Relaxed structures from a DFT study of the aqueous cleavage of the Zr-O bond of Zr(OH)2F-OZr(OH)3 (a cluster model of ZrO2) by HF2⁻; 3 further explicit waters

They can include metastable forms and fragments. Learned potentials proposed many of the starting structures.

The reactants' complex (3 F, 12 H, 9 O and 2 Zr atoms, charge -1, singlet), relaxed in B3LYP-D4 in a continuum of water:
26
pbc="F F F"
O 1.99 1.685 2.65
Zr 1.644 0.738 0.911
O 3.18 -0.562 1.022
O 2.394 2.071 -0.381
O 0.832 -0.506 -0.771
Zr -0.95 -1.596 -0.976
O -1.459 -3.009 -2.266
O -1.23 -0.063 -2.564
F -0.187 -2.785 0.487
F -2.005 0.457 2.074
F -1.081 2.201 -1.731
O 0.275 -0.637 2.134
O -2.544 -1.062 0.025
O -0.333 1.829 0.658
H 1.736 1.435 3.548
H 3.343 -1.303 0.423
H 1.93 2.743 -0.9
H -0.941 -3.314 -3.026
H -1.178 0.944 -2.238
H -2.01 -0.151 -3.134
H 0.184 -1.535 1.751
H -0.667 -0.272 2.209
H -2.438 -0.471 0.823
H 1.249 -0.234 -1.604
H -1.083 1.408 1.166
H -0.651 1.989 -0.289

The products' complex (3 F, 12 H, 9 O and 2 Zr atoms, charge -1, singlet), relaxed in B3LYP-D4 in a continuum of water:
26
pbc="F F F"
O 0.77 1.171 1.129
Zr -1.051 2.092 0.075
O -0.199 1.104 -1.575
O -0.045 3.822 -0.183
O -1.908 -0.07 0.284
Zr 1.326 -2.59 -0.327
O 2.016 -3.717 1.189
O 2.175 -0.739 0.128
F -0.292 -2.032 0.828
F 0.229 -4.019 -1.256
F 2.885 -2.99 -1.535
O 0.294 -1.361 -1.951
O -2.77 2.651 -0.821
O -1.69 2.32 1.992
H 1.331 0.413 0.737
H 0.449 1.616 -2.081
H 0.854 4.01 0.121
H 0.75 1.048 2.089
H 2.844 -0.34 -0.446
H -1.291 -0.82 0.498
H -2.644 -0.141 0.91
H 0.084 -0.361 -1.807
H -3.592 2.901 -0.378
H -0.464 -1.752 -2.41
H 1.607 -3.939 2.036
H -1.666 1.725 2.752

An intermediate (3 F, 12 H, 9 O and 2 Zr atoms, charge -1, singlet), relaxed in B3LYP-D4 in a continuum of water:
26
pbc="F F F"
O 2.504 -0.252 -0.723
Zr 1.158 -1.516 0.046
O 2.027 -2.11 1.766
O 1.506 -3.21 -0.964
O 0.233 0.232 0.982
Zr -0.024 2.238 0.203
O -0.125 1.67 -1.779
O -2.242 1.535 0.221
F -0.433 2.794 2.107
F -2.589 -0.911 -0.384
F -0.652 4.081 -0.314
O -0.294 -0.936 -1.671
O 1.982 2.473 0.17
O -0.88 -2.32 0.824
H 2.492 0.699 -0.493
H 2.173 -1.575 2.558
H 1.099 -3.71 -1.681
H -0.766 2.015 -2.416
H -2.749 1.717 1.026
H -2.408 0.561 -0.008
H -0.182 0.051 -1.834
H -1.231 -0.99 -1.347
H 2.535 2.561 0.96
H -0.43 -0.006 1.648
H -1.662 -1.824 0.413
H -1.042 -3.266 0.691

An intermediate (3 F, 12 H, 9 O and 2 Zr atoms, charge -1, singlet), relaxed in B3LYP-D4 in a continuum of water:
26
pbc="F F F"
O 1.206 0.316 -3.266
Zr 0.296 -0.516 -1.69
O 0.599 -2.439 -2.149
O -1.679 -0.418 -2.202
O -0.171 -0.99 0.381
Zr -0.001 -0.085 2.358
O -0.367 1.837 1.58
O 2.008 0.152 1.884
F 0.16 0.599 4.24
F 0.163 -1.98 3.067
F -2.048 -0.258 2.46
O -3.318 0.204 -0.001
O -0.032 1.615 -0.94
O 2.326 -0.278 -0.642
H 1.896 0.976 -3.409
H 0.382 -3.247 -1.664
H -2.116 -1.183 -2.604
H -1.225 2.257 1.739
H 2.542 0.885 2.225
H -2.829 0.017 0.825
H -0.753 -1.766 0.395
H -2.698 -0.018 -0.733
H -0.169 1.764 0.067
H 0.593 2.288 -1.247
H 2.954 0.349 -1.029
H 2.28 -0.08 0.357
